Relaxed structures from a DFT study of the reaction BCl2* → BCl* + Cl* (decomposition of an adsorbed fragment; the group's Cl moves to a surface Si atom that is two bonds from its site, and its B atom bonds to a surface Ge atom that is two bonds from its site) at the two atoms of one dimer (Si-BCl2 and Si-Cl) on otherwise clean Si0.5Ge0.5(001)-2×1, strained to the lattice of Si (−2.0%)

They can include metastable forms and reference structures, such as a clean host or a free molecule. Learned potentials proposed many of the starting structures, and made any amorphous part.

A slab (BCl3Ge55H32Si57), relaxed in r2SCAN+rVV10 with the first 64 atoms held:
148
Lattice="15.3748 0 0 0 15.3748 0 0 0 25" pbc="T T F"
H 1.922 0.803 6.033
H 5.766 0.766 6
H 9.609 0.803 6.033
H 13.453 0.766 6
H 1.922 3.04 6.033
H 9.609 3.04 6.033
H 5.766 3.078 6
H 13.453 3.078 6
H 1.922 4.647 6.033
H 5.766 4.647 6.033
H 9.609 4.61 6
H 13.453 4.61 6
H 1.922 6.884 6.033
H 5.766 6.884 6.033
H 9.609 6.921 6
H 13.453 6.921 6
H 1.922 8.453 6
H 5.766 8.453 6
H 9.609 8.453 6
H 13.453 8.491 6.033
H 13.453 10.728 6.033
H 1.922 10.765 6
H 5.766 10.765 6
H 9.609 10.765 6
H 1.922 12.335 6.033
H 5.766 12.335 6.033
H 9.609 12.297 6
H 13.453 12.335 6.033
H 1.922 14.571 6.033
H 5.766 14.571 6.033
H 9.609 14.609 6
H 13.453 14.571 6.033
Si 1.922 1.922 7.018
Ge 5.766 1.922 7.018
Si 9.609 1.922 7.018
Ge 13.453 1.922 7.018
Si 1.922 5.766 7.018
Si 5.766 5.766 7.018
Ge 9.609 5.766 7.018
Ge 13.453 5.766 7.018
Ge 1.922 9.609 7.018
Ge 5.766 9.609 7.018
Ge 9.609 9.609 7.018
Si 13.453 9.609 7.018
Si 1.922 13.453 7.018
Si 5.766 13.453 7.018
Ge 9.609 13.453 7.018
Si 13.453 13.453 7.018
Si 0 1.922 8.424
Ge 3.844 1.922 8.424
Si 7.687 1.922 8.424
Ge 11.531 1.922 8.424
Ge 0 5.766 8.424
Si 3.844 5.766 8.424
Ge 7.687 5.766 8.424
Ge 11.531 5.766 8.424
Ge 0 9.609 8.424
Si 3.844 9.609 8.424
Si 7.687 9.609 8.424
Si 11.531 9.609 8.424
Ge 0 13.453 8.424
Ge 3.844 13.453 8.424
Si 7.687 13.453 8.424
Si 11.531 13.453 8.424
Si 15.32 0.028 9.808
Ge 7.661 3.82 9.84
Ge 15.324 3.815 9.846
Si 3.897 3.871 9.798
Si 11.575 3.853 9.845
Ge 3.825 7.681 9.807
Ge 7.67 7.71 9.848
Ge 11.556 7.708 9.829
Si 15.366 7.683 9.81
Si 0.003 11.537 9.809
Ge 3.875 11.51 9.826
Si 7.7 11.53 9.771
Si 11.57 11.54 9.765
Si 7.667 15.372 9.804
Ge 11.52 15.338 9.876
Ge 3.842 15.369 9.883
Si 1.847 0.029 11.145
Ge 1.973 3.815 11.146
Si 1.878 7.714 11.142
Si 1.911 11.515 11.12
Si 9.64 11.56 11.064
Ge 9.632 3.835 11.201
Si 9.624 7.691 11.161
Si 9.536 15.337 11.208
Si 13.461 0.009 11.281
Ge 5.748 3.846 11.346
Si 13.428 3.83 11.308
Ge 5.724 7.674 11.318
Ge 13.498 7.697 11.286
Ge 5.825 11.542 11.28
Ge 13.477 11.559 11.254
Ge 5.797 15.351 11.348
Si 9.708 9.647 12.367
Si 1.913 1.895 12.523
Si 9.551 1.889 12.537
Ge 1.909 5.788 12.539
Si 1.93 9.628 12.462
Si 9.509 13.383 12.524
Ge 1.893 13.451 12.496
Ge 9.575 5.813 12.605
Si 13.443 1.914 12.674
Ge 5.721 9.615 12.748
Si 13.561 9.633 12.675
Si 13.497 13.493 12.691
Ge 5.718 1.909 12.836
Ge 13.493 5.75 12.774
Ge 5.756 5.784 12.855
Ge 5.795 13.412 12.864
Si 7.871 9.617 13.755
Ge 11.543 9.59 13.898
Ge 0.033 1.877 14.038
Ge 11.456 1.976 14.015
Si 0.125 9.548 13.984
Si 3.686 9.706 14.04
Ge 11.462 13.404 13.956
Si 3.674 1.993 14.083
Ge 11.466 5.781 14.128
Si 0.089 5.932 14.129
Si 3.723 13.269 14.088
Si 0.029 13.594 14.071
Ge 7.781 1.834 14.152
Ge 3.745 5.636 14.225
Si 7.821 13.376 14.196
Ge 7.758 5.889 14.271
Si 0.94 3.905 14.85
Si 2.796 7.703 14.817
Si 0.927 11.584 14.755
Ge 2.84 15.308 14.888
Ge 10.45 15.357 14.921
Si 10.876 7.781 15.248
Si 10.825 3.847 15.335
Si 8.504 7.952 15.337
Si 8.438 11.338 15.307
Ge 10.86 11.455 15.269
Ge 8.383 3.829 15.47
Si 0.569 7.785 15.531
Si 8.185 15.279 15.601
Ge 0.457 0.013 15.695
Ge 3.181 11.484 15.662
Ge 3.196 3.741 15.755
B 7.653 9.635 16.065
Cl 5.979 9.567 16.664
Cl 11.69 7.944 17.148
Cl 11.736 3.733 17.195
